Relaxed surfaces of Bi2TeS5 (P21/m)

Miller indices refer to the conventional cell with roughly a = 5.6 Å, b = 12.8 Å, c = 6.5 Å, beta = 92.0°. A slab's termination, or an adsorbate's site, needn't be the most stable one. Unless it was free, the lattice is the bulk crystal's, which may come from another functional.

A (100) slab (8 Bi, 20 S and 4 Te atoms), relaxed in r2SCAN+rVV10:
32
Lattice="6.5194 0 0 0 12.742 0 0 0 22.6739" pbc="T T F"
S 0.827 6.96 7.092
S 0.827 12.153 7.092
S 0.555 3.186 7.454
S 3.809 7.882 7.53
Te 5.539 9.557 7.495
S 3.809 11.231 7.53
Bi 5.253 0.801 7.618
Bi 5.253 5.57 7.618
Bi 1.552 7.179 9.583
Bi 1.552 11.934 9.583
Te 1.204 3.186 9.73
S 6.269 9.557 9.745
S 2.946 1.522 9.778
S 2.946 4.849 9.778
S 5.916 0.608 10.058
S 5.916 5.763 10.058
S 0.604 6.979 12.616
S 0.604 12.134 12.616
S 0.25 3.186 12.929
S 3.574 7.893 12.896
Te 5.316 9.557 12.944
S 3.574 11.22 12.896
Bi 4.967 0.808 13.091
Bi 4.967 5.563 13.091
S 2.711 1.511 15.143
S 2.711 4.86 15.143
Bi 1.266 7.172 15.056
Bi 1.266 11.941 15.056
Te 0.98 3.186 15.178
S 5.964 9.557 15.22
S 5.692 0.589 15.582
S 5.692 5.782 15.582

A (001) slab (8 Bi, 20 S and 4 Te atoms), relaxed in r2SCAN+rVV10:
32
Lattice="5.4355 0 0 0 12.742 0 0 0 26.6736" pbc="T T F"
S 1.436 1.491 7.234
S 1.436 4.88 7.234
Bi 1.265 7.06 8.744
Bi 1.265 12.053 8.744
Te 1.403 3.186 8.896
S 3.897 7.079 9.304
S 3.897 12.034 9.304
S 3.719 3.186 9.65
S 1.301 9.557 10.624
S 1.135 0.659 10.881
S 1.135 5.712 10.881
Te 3.615 9.557 11.183
Bi 3.741 0.791 11.458
Bi 3.741 5.58 11.458
S 3.714 7.877 12.923
S 3.714 11.236 12.923
S 1.584 1.506 13.751
S 1.584 4.865 13.751
Bi 1.556 7.162 15.216
Bi 1.556 11.951 15.216
Te 1.683 3.186 15.49
S 4.163 7.03 15.792
S 4.163 12.083 15.792
S 3.997 3.186 16.05
S 1.579 9.557 17.023
S 1.401 0.708 17.37
S 1.401 5.663 17.37
Te 3.895 9.557 17.777
Bi 4.033 0.689 17.929
Bi 4.033 5.682 17.929
S 3.862 7.862 19.439
S 3.862 11.251 19.439

A (10-1) slab (12 Bi, 30 S and 6 Te atoms), relaxed in r2SCAN+rVV10:
48
Lattice="8.3995 0 0 0 12.742 0 0 0 25.9775" pbc="T T F"
S 1.358 7.015 7.11
S 1.358 12.098 7.11
S 1.383 3.186 7.536
S 4.691 1.459 7.714
S 4.691 4.912 7.714
Te 0.149 9.557 8.578
Bi 0.024 0.815 8.736
Bi 0.024 5.556 8.736
Bi 3.457 7.106 8.694
Bi 3.457 12.007 8.694
Te 3.43 3.186 8.775
S 7.223 7.856 9.683
S 7.223 11.257 9.683
S 2.099 9.557 9.909
S 2.056 0.65 10.312
S 2.056 5.721 10.312
S 4.727 6.983 11.452
S 4.727 12.13 11.452
S 8.001 1.526 11.942
S 4.67 3.186 11.879
S 8.001 4.845 11.942
Bi 6.935 7.171 12.832
Bi 6.935 11.942 12.832
Te 3.584 9.557 12.866
Bi 3.35 0.8 13.145
Te 6.701 3.186 13.112
Bi 3.35 5.571 13.145
S 2.284 7.897 14.035
S 2.284 11.216 14.035
S 5.615 9.557 14.099
S 5.558 0.612 14.525
S 5.558 5.759 14.525
S 8.229 7.021 15.665
S 8.229 12.092 15.665
S 8.186 3.186 16.068
S 3.062 1.485 16.294
S 3.062 4.886 16.294
Bi 1.861 7.186 17.241
Te 6.855 9.557 17.202
Bi 1.861 11.927 17.241
Bi 6.828 0.735 17.283
Bi 6.828 5.636 17.283
Te 1.736 3.186 17.4
S 5.594 7.83 18.264
S 5.594 11.283 18.264
S 0.503 9.557 18.442
S 0.527 0.644 18.868
S 0.527 5.727 18.868

A (101) slab (12 Bi, 30 S and 6 Te atoms), relaxed in r2SCAN+rVV10:
48
Lattice="8.5757 0 0 0 12.742 0 0 0 28.0819" pbc="T T F"
S 0.213 7.852 7.239
S 0.213 11.261 7.239
Bi 1.429 0.715 8.171
Bi 1.429 5.656 8.171
Te 1.556 9.557 8.215
S 3.299 6.973 9.186
S 3.299 12.14 9.186
S 2.98 3.186 9.282
S 0.226 0.721 10.418
S 0.226 5.65 10.418
S 0.72 9.557 10.46
Te 1.966 3.186 11.396
Bi 2.095 7.165 11.53
S 5.108 7.897 11.535
S 5.108 11.216 11.535
Bi 2.095 11.948 11.53
Bi 6.23 0.787 12.335
Bi 6.23 5.584 12.335
Te 6.531 9.557 12.539
S 3.195 1.484 12.608
S 3.195 4.887 12.608
S 7.777 3.186 13.274
S 8.196 7.023 13.282
S 8.196 12.09 13.282
S 5.423 0.652 14.8
S 5.423 5.719 14.8
S 5.843 9.557 14.808
Te 7.088 3.186 15.543
S 1.848 7.855 15.474
S 1.848 11.258 15.474
Bi 7.389 7.158 15.747
Bi 7.389 11.955 15.747
S 8.511 1.526 16.547
S 8.511 4.845 16.547
Bi 2.949 0.794 16.552
Bi 2.949 5.577 16.552
Te 3.077 9.557 16.685
S 4.324 3.186 17.622
S 4.817 7.092 17.664
S 4.817 12.021 17.664
S 2.063 9.557 18.8
S 1.744 0.602 18.896
S 1.744 5.769 18.896
Te 3.487 3.186 19.867
Bi 3.614 7.086 19.91
Bi 3.614 12.027 19.91
S 4.83 1.481 20.843
S 4.83 4.89 20.843
